Relaxed surfaces of Ta3Ge (P42/n)

Miller indices refer to the conventional cell with roughly a = 10.3 Å, c = 5.3 Å. A slab's termination, or an adsorbate's site, needn't be the most stable one. Unless it was free, the lattice is the bulk crystal's, which may come from another functional.

A (111) slab (24 Ge and 72 Ta atoms), relaxed in r2SCAN+rVV10:
96
Lattice="11.4894 0 0 2.3821 11.2398 0 0 0 26.7822" pbc="T T F"
Ta 1.003 2.497 7.69
Ge 9.986 6.3 7.727
Ta 7.648 10.66 7.715
Ge 2.862 0.645 7.895
Ta 9.527 2.671 7.92
Ta 7.871 7.822 7.917
Ta 2.481 4.926 8.082
Ta 10.131 9.217 8.103
Ge 2.543 9.274 8.076
Ge 7.003 3.423 8.236
Ta 4.438 2.806 8.319
Ta 12.45 7.136 8.369
Ta 5.531 5.631 8.452
Ta 5.525 9.301 8.647
Ta 12.27 11.213 8.717
Ta 6.944 0.874 9.107
Ta 11.205 4.461 9.283
Ta 8.214 5.386 9.612
Ta 3.642 7.395 9.654
Ge 11.25 1.854 9.85
Ta 3.591 10.894 9.894
Ta 2.264 2.716 10.097
Ge 6.485 7.373 10.088
Ge 3.871 4.767 10.235
Ta 10.246 7.385 10.241
Ta 4.158 0.429 10.356
Ta 8.091 9.485 10.398
Ta 8.913 2.738 10.537
Ge 10.594 10.191 10.478
Ta 12.8 8.828 10.556
Ta 5.787 3.064 10.738
Ta 1.465 5.68 10.912
Ta 10.071 0.394 11.727
Ta 5.264 9.034 11.679
Ta 6.947 0.728 11.988
Ta 5.434 5.911 11.973
Ge 7.594 4.494 12.065
Ta 11.641 3.059 12.177
Ta 10.094 5.231 12.253
Ta 7.931 7.33 12.329
Ge 2.872 9.982 12.353
Ta 2.09 0.776 12.47
Ge 11.705 7.341 12.498
Ta 3.143 3.784 12.601
Ge 4.615 1.591 12.716
Ta 3.084 7.35 12.781
Ta 9.945 9.313 12.871
Ta 7.048 10.253 13.278
Ta 8.785 2.576 13.505
Ta 5.887 3.516 13.911
Ta 1.259 5.479 14.001
Ge 11.217 11.238 14.067
Ta 12.69 9.045 14.181
Ta 11.361 0.813 14.312
Ge 4.128 5.488 14.285
Ge 1.471 2.847 14.43
Ta 7.902 5.499 14.454
Ta 5.739 7.598 14.529
Ta 4.192 9.77 14.605
Ge 8.239 8.335 14.718
Ta 6.503 0.861 14.794
Ta 10.399 6.918 14.81
Ta 3.379 1.195 15.055
Ta 10.569 3.795 15.104
Ta 2.878 7.149 15.87
Ta 10.046 9.765 16.045
Ta 3.033 4.001 16.226
Ta 6.92 10.091 16.245
Ge 5.239 2.638 16.304
Ta 9.292 1.16 16.426
Ta 7.741 3.344 16.384
Ta 5.586 5.444 16.541
Ge 11.962 8.062 16.548
Ge 9.348 5.456 16.694
Ta 13.568 10.113 16.686
Ta 0.752 1.935 16.888
Ge 4.583 10.974 16.932
Ta 12.19 5.434 17.128
Ta 7.618 7.443 17.17
Ta 4.628 8.368 17.499
Ta 6.506 0.716 17.675
Ta 3.562 1.616 18.065
Ta 10.308 3.528 18.136
Ta 10.302 7.198 18.33
Ta 3.383 5.693 18.413
Ge 8.83 9.406 18.547
Ta 11.394 10.023 18.463
Ge 1.8 3.554 18.706
Ta 5.702 3.611 18.679
Ta 1.862 7.902 18.7
Ge 10.589 0.944 18.887
Ta 7.962 5.006 18.866
Ta 6.305 10.158 18.863
Ta 8.185 2.168 19.067
Ge 5.847 6.528 19.055
Ta 3.34 10.332 19.092

A (101) slab (24 Ge and 72 Ta atoms), relaxed in r2SCAN+rVV10:
96
Lattice="10.2293 0 0 0 11.4894 0 0 0 28.3838" pbc="T T F"
Ge 2.18 0.813 7.347
Ta 6.87 9.123 7.818
Ta 7.487 6.167 7.93
Ta 1.729 3.328 8.146
Ge 9.826 4.997 8.054
Ta 9.545 7.886 8.221
Ta 4.52 1.958 8.278
Ta 4.094 10.623 8.307
Ge 5.557 4.408 8.4
Ta 9.764 1.139 8.587
Ta 1.033 10.234 8.556
Ta 4.956 7.059 8.696
Ta 6.778 0.474 9
Ta 7.939 3.239 8.982
Ge 2.85 8.555 9.296
Ta 1.577 6.21 9.362
Ge 7.499 7.764 9.886
Ta 8.532 10.18 9.935
Ta 2.425 1.503 10.006
Ta 3.47 4.486 10.154
Ta 0.351 3.554 10.449
Ta 5.476 9.284 10.361
Ge 4.669 0.305 10.532
Ta 9.226 6.009 10.632
Ta 5.746 2.631 10.787
Ta 6.142 5.727 10.788
Ge 0.467 11.414 10.759
Ta 0.631 8.411 10.92
Ta 8.659 1.466 11.385
Ta 2.726 10.28 11.438
Ge 7.931 3.96 11.528
Ta 3.544 7.356 11.59
Ge 2.273 3.207 12.168
Ta 6.684 11.351 12.173
Ta 1.58 5.727 12.407
Ta 7.496 8.39 12.363
Ta 9.611 10.236 12.813
Ta 4.077 1.426 12.88
Ta 4.478 4.535 12.895
Ta 1.031 1.112 13.049
Ge 9.759 7.314 12.999
Ge 5.582 6.841 13.245
Ta 9.843 3.589 13.257
Ta 4.746 9.378 13.364
Ta 6.775 2.723 13.597
Ta 7.847 5.635 13.651
Ta 1.672 8.565 13.853
Ge 2.816 10.95 14.041
Ge 7.413 10.068 14.343
Ta 8.557 0.963 14.531
Ta 2.382 3.893 14.732
Ta 3.454 6.805 14.786
Ta 5.484 0.15 15.02
Ge 4.648 2.688 15.139
Ta 0.386 5.94 15.127
Ta 9.198 8.416 15.335
Ge 0.47 2.214 15.385
Ta 5.751 4.993 15.489
Ta 6.152 8.102 15.504
Ta 0.618 10.781 15.571
Ta 2.734 1.138 16.02
Ta 8.65 3.801 15.977
Ge 7.957 6.321 16.216
Ta 3.545 9.667 16.21
Ta 6.685 2.173 16.794
Ge 2.298 5.568 16.856
Ta 7.503 10.738 16.946
Ta 1.571 8.063 16.998
Ta 9.598 1.117 17.464
Ta 4.087 3.801 17.596
Ta 4.483 6.897 17.597
Ge 9.762 9.604 17.625
Ta 1.003 3.52 17.751
Ta 9.878 5.974 17.934
Ge 5.56 9.224 17.852
Ta 4.753 0.244 18.023
Ta 6.759 5.043 18.23
Ta 7.804 8.025 18.378
Ta 1.697 10.838 18.448
Ge 2.73 1.764 18.498
Ta 8.652 3.318 19.022
Ge 7.38 0.974 19.088
Ta 2.29 6.289 19.402
Ta 3.452 9.054 19.384
Ta 5.273 2.469 19.688
Ta 0.465 8.389 19.797
Ta 9.196 10.783 19.828
Ge 4.672 5.121 19.984
Ta 5.709 7.57 20.105
Ta 6.135 10.394 20.077
Ta 0.685 1.643 20.163
Ta 8.5 6.2 20.237
Ge 0.404 4.531 20.33
Ta 2.742 3.361 20.454
Ta 3.359 0.406 20.565
Ge 8.049 8.716 21.037
